Relaxed structures from a DFT study of star-C4 adsorbed on Ir(211)

They can include metastable forms and reference structures, such as a clean host or a free molecule. Learned potentials proposed many of the starting structures, and made any amorphous part.

A slab (C4Ir72), relaxed in rev-vdW-DF2 with the first 36 atoms held:
76
Lattice="10.5678 0 0 -2.1136 10.3543 0 0 0 22.5" pbc="T T F"
Ir 9.511 0.863 6
Ir 7.397 2.589 6
Ir 5.284 4.314 6
Ir 3.17 6.04 6
Ir 1.057 7.766 6
Ir -1.057 9.492 6
Ir 3.523 0 6.788
Ir 1.409 1.726 6.788
Ir -0.705 3.451 6.788
Ir 7.75 5.177 6.788
Ir 5.636 6.903 6.788
Ir 3.523 8.629 6.788
Ir 5.988 0.863 7.575
Ir 3.875 2.589 7.575
Ir 1.761 4.314 7.575
Ir -0.352 6.04 7.575
Ir 8.102 7.766 7.575
Ir 5.988 9.492 7.575
Ir 0 0 8.363
Ir 8.454 1.726 8.363
Ir 6.341 3.451 8.363
Ir 4.227 5.177 8.363
Ir 2.114 6.903 8.363
Ir 0 8.629 8.363
Ir 2.466 0.863 9.151
Ir 0.352 2.589 9.151
Ir 8.806 4.314 9.151
Ir 6.693 6.04 9.151
Ir 4.579 7.766 9.151
Ir 2.466 9.492 9.151
Ir 7.045 0 9.938
Ir 4.932 1.726 9.938
Ir 2.818 3.451 9.938
Ir 0.705 5.177 9.938
Ir -1.409 6.903 9.938
Ir 7.045 8.629 9.938
Ir 9.501 0.855 10.708
Ir 7.382 2.567 10.707
Ir 5.28 4.297 10.693
Ir 3.154 6.032 10.693
Ir 1.039 7.746 10.707
Ir -1.062 9.48 10.708
Ir 5.639 6.907 11.448
Ir 1.397 1.711 11.472
Ir 9.844 3.436 11.461
Ir 7.726 5.161 11.484
Ir 3.512 8.602 11.484
Ir 1.398 10.333 11.461
Ir 8.106 7.773 12.249
Ir 5.995 9.496 12.249
Ir 5.98 0.882 12.296
Ir 3.872 2.6 12.252
Ir 1.773 4.314 12.252
Ir -0.332 6.035 12.296
Ir 4.213 5.16 12.987
Ir 6.354 3.43 13.061
Ir 2.09 6.911 13.061
Ir 8.462 1.728 13.154
Ir 0 8.636 13.155
Ir 8.443 10.341 13.156
Ir 2.413 0.811 13.77
Ir 0.312 2.527 13.77
Ir 8.805 4.304 13.782
Ir 2.456 9.488 13.782
Ir 6.722 6.003 13.926
Ir 4.537 7.787 13.926
Ir 9.123 6.835 14.513
Ir 7.029 8.608 14.512
Ir 4.873 10.306 14.513
Ir 4.86 1.788 14.581
Ir 0.78 5.119 14.581
C 4.881 5.978 14.779
C 3.989 4.885 15.164
C 4.208 3.431 15.323
C 2.521 4.808 15.322
Ir 2.324 2.844 15.453

A slab (C4Ir72), relaxed in rev-vdW-DF2 with the first 36 atoms held:
76
Lattice="10.5678 0 0 -2.1136 10.3543 0 0 0 22.5" pbc="T T F"
Ir 9.511 0.863 6
Ir 7.397 2.589 6
Ir 5.284 4.314 6
Ir 3.17 6.04 6
Ir 1.057 7.766 6
Ir -1.057 9.492 6
Ir 3.523 0 6.788
Ir 1.409 1.726 6.788
Ir -0.705 3.451 6.788
Ir 7.75 5.177 6.788
Ir 5.636 6.903 6.788
Ir 3.523 8.629 6.788
Ir 5.988 0.863 7.575
Ir 3.875 2.589 7.575
Ir 1.761 4.314 7.575
Ir -0.352 6.04 7.575
Ir 8.102 7.766 7.575
Ir 5.988 9.492 7.575
Ir 0 0 8.363
Ir 8.454 1.726 8.363
Ir 6.341 3.451 8.363
Ir 4.227 5.177 8.363
Ir 2.114 6.903 8.363
Ir 0 8.629 8.363
Ir 2.466 0.863 9.151
Ir 0.352 2.589 9.151
Ir 8.806 4.314 9.151
Ir 6.693 6.04 9.151
Ir 4.579 7.766 9.151
Ir 2.466 9.492 9.151
Ir 7.045 0 9.938
Ir 4.932 1.726 9.938
Ir 2.818 3.451 9.938
Ir 0.705 5.177 9.938
Ir -1.409 6.903 9.938
Ir 7.045 8.629 9.938
Ir 9.509 0.849 10.707
Ir 7.381 2.578 10.706
Ir 5.271 4.295 10.702
Ir 3.165 6.031 10.693
Ir 1.039 7.752 10.7
Ir -1.067 9.466 10.726
Ir 3.514 8.624 11.45
Ir 1.394 1.7 11.458
Ir 9.839 3.422 11.458
Ir 7.727 5.149 11.454
Ir 5.615 6.891 11.48
Ir 1.386 10.314 11.497
Ir 1.765 4.305 12.231
Ir -0.376 6.012 12.236
Ir 6.003 9.509 12.243
Ir 5.999 0.88 12.255
Ir 3.85 2.615 12.295
Ir 8.107 7.759 12.253
Ir 4.247 5.177 13.048
Ir 2.152 6.901 13.028
Ir 8.47 1.718 13.141
Ir 6.309 3.442 13.137
Ir -2.082 10.324 13.178
Ir 0.056 8.635 13.352
Ir 0.34 2.496 13.747
Ir 2.457 0.884 13.801
Ir 8.659 4.288 13.765
Ir 6.679 6.024 13.791
Ir 4.675 7.765 13.9
Ir 2.483 9.624 13.917
Ir 7.082 0.018 14.517
Ir 4.88 1.762 14.528
Ir 0.487 4.899 14.523
Ir 7.053 8.562 14.508
Ir 2.821 3.645 14.633
Ir 9.145 6.815 14.572
C 2.927 7.894 14.824
C 0.513 7.295 14.864
C 1.931 6.904 15.214
C 2.162 5.432 15.335

A slab (C4Ir72), relaxed in rev-vdW-DF2 with the first 36 atoms held:
76
Lattice="10.5678 0 0 -2.1136 10.3543 0 0 0 22.5" pbc="T T F"
Ir 9.511 0.863 6
Ir 7.397 2.589 6
Ir 5.284 4.314 6
Ir 3.17 6.04 6
Ir 1.057 7.766 6
Ir -1.057 9.492 6
Ir 3.523 0 6.788
Ir 1.409 1.726 6.788
Ir -0.705 3.451 6.788
Ir 7.75 5.177 6.788
Ir 5.636 6.903 6.788
Ir 3.523 8.629 6.788
Ir 5.988 0.863 7.575
Ir 3.875 2.589 7.575
Ir 1.761 4.314 7.575
Ir -0.352 6.04 7.575
Ir 8.102 7.766 7.575
Ir 5.988 9.492 7.575
Ir 0 0 8.363
Ir 8.454 1.726 8.363
Ir 6.341 3.451 8.363
Ir 4.227 5.177 8.363
Ir 2.114 6.903 8.363
Ir 0 8.629 8.363
Ir 2.466 0.863 9.151
Ir 0.352 2.589 9.151
Ir 8.806 4.314 9.151
Ir 6.693 6.04 9.151
Ir 4.579 7.766 9.151
Ir 2.466 9.492 9.151
Ir 7.045 0 9.938
Ir 4.932 1.726 9.938
Ir 2.818 3.451 9.938
Ir 0.705 5.177 9.938
Ir -1.409 6.903 9.938
Ir 7.045 8.629 9.938
Ir 9.496 0.85 10.708
Ir 7.382 2.57 10.707
Ir 5.271 4.298 10.701
Ir 3.158 6.024 10.701
Ir 1.041 7.747 10.707
Ir -1.066 9.474 10.708
Ir 1.389 1.702 11.456
Ir 9.845 3.428 11.456
Ir 7.722 5.161 11.482
Ir 5.629 6.894 11.458
Ir 3.512 8.599 11.482
Ir 1.39 10.332 11.456
Ir 5.975 0.883 12.279
Ir 3.868 2.577 12.257
Ir 1.752 4.305 12.257
Ir -0.33 6.03 12.279
Ir 8.111 7.776 12.251
Ir 5.997 9.503 12.251
Ir 6.367 3.45 13.062
Ir 4.244 5.198 13.061
Ir 2.107 6.928 13.062
Ir 0 0 13.16
Ir 8.428 1.721 13.152
Ir 0.001 8.602 13.152
Ir 2.45 0.743 13.747
Ir 0.238 2.549 13.746
Ir 8.816 4.307 13.783
Ir 2.457 9.5 13.783
Ir 6.776 6.034 13.915
Ir 4.557 7.847 13.915
Ir 9.168 6.843 14.515
Ir 7.05 8.635 14.516
Ir 4.871 10.352 14.516
Ir 4.936 1.822 14.615
Ir 2.609 3.196 14.577
Ir 0.798 5.201 14.616
C 4.995 6.118 14.844
C 4.447 3.586 15.308
C 4.121 5.047 15.3
C 2.623 5.074 15.308

A slab (C4Ir72), relaxed in rev-vdW-DF2 with the first 36 atoms held:
76
Lattice="10.5678 0 0 -2.1136 10.3543 0 0 0 22.5" pbc="T T F"
Ir 9.511 0.863 6
Ir 7.397 2.589 6
Ir 5.284 4.314 6
Ir 3.17 6.04 6
Ir 1.057 7.766 6
Ir -1.057 9.492 6
Ir 3.523 0 6.788
Ir 1.409 1.726 6.788
Ir -0.705 3.451 6.788
Ir 7.75 5.177 6.788
Ir 5.636 6.903 6.788
Ir 3.523 8.629 6.788
Ir 5.988 0.863 7.575
Ir 3.875 2.589 7.575
Ir 1.761 4.314 7.575
Ir -0.352 6.04 7.575
Ir 8.102 7.766 7.575
Ir 5.988 9.492 7.575
Ir 0 0 8.363
Ir 8.454 1.726 8.363
Ir 6.341 3.451 8.363
Ir 4.227 5.177 8.363
Ir 2.114 6.903 8.363
Ir 0 8.629 8.363
Ir 2.466 0.863 9.151
Ir 0.352 2.589 9.151
Ir 8.806 4.314 9.151
Ir 6.693 6.04 9.151
Ir 4.579 7.766 9.151
Ir 2.466 9.492 9.151
Ir 7.045 0 9.938
Ir 4.932 1.726 9.938
Ir 2.818 3.451 9.938
Ir 0.705 5.177 9.938
Ir -1.409 6.903 9.938
Ir 7.045 8.629 9.938
Ir 9.518 0.872 10.694
Ir 7.386 2.577 10.711
Ir 5.274 4.294 10.717
Ir 3.158 6.025 10.707
Ir 1.039 7.752 10.717
Ir -1.066 9.478 10.711
Ir 5.626 6.887 11.441
Ir 3.509 8.615 11.441
Ir 1.394 1.7 11.463
Ir 9.841 3.432 11.463
Ir 7.715 5.161 11.486
Ir 1.4 10.317 11.486
Ir 1.761 4.314 12.247
Ir 6.022 9.533 12.22
Ir 5.981 0.853 12.255
Ir 3.862 2.581 12.277
Ir -0.357 6.026 12.277
Ir 8.094 7.757 12.255
Ir 6.341 3.392 13.13
Ir 4.227 5.126 13.088
Ir 2.063 6.893 13.088
Ir -0.058 8.617 13.13
Ir 0.002 0.015 13.167
Ir 8.469 1.73 13.167
Ir 2.458 0.793 13.781
Ir 0.332 2.564 13.77
Ir 8.74 4.292 13.781
Ir 4.66 7.865 13.779
Ir 6.653 6.003 13.972
Ir 2.437 9.445 13.972
Ir 7.045 0.017 14.507
Ir 4.858 1.649 14.511
Ir 9.099 6.815 14.511
Ir 7.062 8.631 14.507
Ir 2.779 3.398 14.582
Ir 0.66 5.128 14.582
C 4.737 6.122 14.828
C 2.937 7.592 14.828
C 2.45 5.158 15.413
C 3.36 6.272 15.386

A slab (C4Ir72), relaxed in rev-vdW-DF2 with the first 36 atoms held:
76
Lattice="10.5678 0 0 -2.1136 10.3543 0 0 0 22.5" pbc="T T F"
Ir 9.511 0.863 6
Ir 7.397 2.589 6
Ir 5.284 4.314 6
Ir 3.17 6.04 6
Ir 1.057 7.766 6
Ir -1.057 9.492 6
Ir 3.523 0 6.788
Ir 1.409 1.726 6.788
Ir -0.705 3.451 6.788
Ir 7.75 5.177 6.788
Ir 5.636 6.903 6.788
Ir 3.523 8.629 6.788
Ir 5.988 0.863 7.575
Ir 3.875 2.589 7.575
Ir 1.761 4.314 7.575
Ir -0.352 6.04 7.575
Ir 8.102 7.766 7.575
Ir 5.988 9.492 7.575
Ir 0 0 8.363
Ir 8.454 1.726 8.363
Ir 6.341 3.451 8.363
Ir 4.227 5.177 8.363
Ir 2.114 6.903 8.363
Ir 0 8.629 8.363
Ir 2.466 0.863 9.151
Ir 0.352 2.589 9.151
Ir 8.806 4.314 9.151
Ir 6.693 6.04 9.151
Ir 4.579 7.766 9.151
Ir 2.466 9.492 9.151
Ir 7.045 0 9.938
Ir 4.932 1.726 9.938
Ir 2.818 3.451 9.938
Ir 0.705 5.177 9.938
Ir -1.409 6.903 9.938
Ir 7.045 8.629 9.938
Ir 9.494 0.849 10.7
Ir 7.388 2.563 10.725
Ir 5.282 4.3 10.707
Ir 3.154 6.029 10.706
Ir 1.044 7.746 10.702
Ir -1.062 9.482 10.693
Ir 1.401 1.722 11.45
Ir 9.841 3.411 11.497
Ir 7.735 5.152 11.458
Ir 5.612 6.874 11.458
Ir 3.5 8.601 11.454
Ir 1.389 10.343 11.48
Ir 3.89 2.607 12.243
Ir 8.107 7.757 12.231
Ir 5.965 9.464 12.236
Ir 5.995 0.857 12.253
Ir 1.773 4.332 12.255
Ir -0.377 6.068 12.295
Ir 0.02 8.629 13.048
Ir -2.074 10.353 13.028
Ir 4.244 5.17 13.141
Ir 2.083 6.894 13.137
Ir 6.373 3.422 13.178
Ir 8.512 1.733 13.354
Ir 6.681 5.949 13.747
Ir 8.798 4.337 13.8
Ir 4.434 7.74 13.765
Ir 2.453 9.476 13.791
Ir 2.563 0.863 13.9
Ir 0.371 2.722 13.918
Ir 4.94 1.66 14.508
Ir 2.856 3.469 14.517
Ir 0.653 5.214 14.527
Ir 6.829 8.354 14.521
Ir -1.404 7.096 14.633
Ir 4.918 10.268 14.572
C 0.814 0.992 14.825
C 8.967 0.394 14.867
C 10.387 0.002 15.214
C 8.505 8.884 15.334
